Relaxed surfaces of VW11O33 (P1)

Miller indices refer to the conventional cell with roughly a = 15.9 Å, b = 3.8 Å, c = 10.3 Å, alpha = 90.0°, beta = 94.5°, gamma = 90.0°. A slab's termination, or an adsorbate's site, needn't be the most stable one. Unless it was free, the lattice is the bulk crystal's, which may come from another functional.

A (100) slab with O added as an adsorbate (O67V2W22, net moment 2.4 μB), relaxed in RPBE with the first 72 atoms held:
91
Lattice="7.6598 0 0 -0.0021 10.4488 0 0 0 31.4617" pbc="T T F"
O 3.821 6.566 6.058
O 7.651 6.566 6.058
W 3.82 6.433 7.757
W 7.65 6.433 7.757
O 3.823 4.375 7.876
O 7.653 4.375 7.876
O 1.906 6.399 8.027
O 5.736 6.399 8.027
O 3.818 8.335 8.31
O 7.648 8.335 8.31
O 1.899 10.213 8.604
O 5.729 10.213 8.604
O 3.821 1.649 8.998
O 7.651 1.649 8.998
W 3.818 10.091 8.98
W 7.648 10.091 8.98
W 3.825 3.446 9.463
W 7.655 3.446 9.463
O 1.908 3.489 9.561
O 5.738 3.489 9.561
O 3.824 5.684 9.976
O 7.654 5.684 9.976
O 3.818 9.858 10.7
O 7.648 9.858 10.7
O 3.827 3.581 11.49
O 7.657 3.581 11.49
O 1.911 5.698 11.885
O 5.741 5.698 11.885
W 3.811 5.833 11.867
W 7.641 5.833 11.867
O 0.013 7.555 12.237
O 3.843 7.555 12.237
O 1.876 9.518 12.606
O 5.706 9.518 12.606
V 0.236 9.497 12.662
V 4.066 9.497 12.662
O 0.014 1.027 13.001
O 3.844 1.027 13.001
W 3.822 2.76 13.276
W 7.652 2.76 13.276
O 1.913 2.896 13.307
O 5.743 2.896 13.307
O 3.827 5 13.704
O 7.657 5 13.704
O -0.001 9.162 14.512
O 3.829 9.162 14.512
O 3.824 2.94 15.266
O 7.654 2.94 15.266
O 1.909 5.039 15.655
O 5.739 5.039 15.655
W 3.825 5.108 15.665
W 7.655 5.108 15.665
O 3.818 6.868 16.012
O 7.648 6.868 16.012
W 3.804 8.848 16.314
W 7.634 8.848 16.314
O 1.902 8.829 16.395
O 5.732 8.829 16.395
O 3.818 0.342 16.737
O 7.648 0.342 16.737
W 3.825 2.107 17.104
W 7.655 2.107 17.104
O 1.908 2.176 17.062
O 5.738 2.176 17.062
O 3.824 4.295 17.463
O 7.654 4.295 17.463
O 3.826 8.497 18.284
O 7.656 8.497 18.284
O 3.823 2.23 18.974
O 7.653 2.23 18.974
O 1.909 4.408 19.395
O 5.739 4.408 19.395
W 0.018 4.409 19.535
W 3.847 4.404 19.555
O 7.654 6.175 19.875
O 3.826 6.2 19.98
W 3.823 8.249 20.035
O 1.985 8.132 20.335
O 5.662 8.136 20.338
W 7.651 8.2 20.403
O -0.002 10.096 20.639
O 3.823 10.013 20.689
O 1.927 1.525 20.999
O 5.728 1.519 21
O 3.83 3.507 21.138
O 7.656 3.52 21.136
W 0 1.446 21.273
W 3.829 1.429 21.292
O 7.655 7.738 22.059
O 3.824 1.251 22.981
O 7.657 1.272 22.963
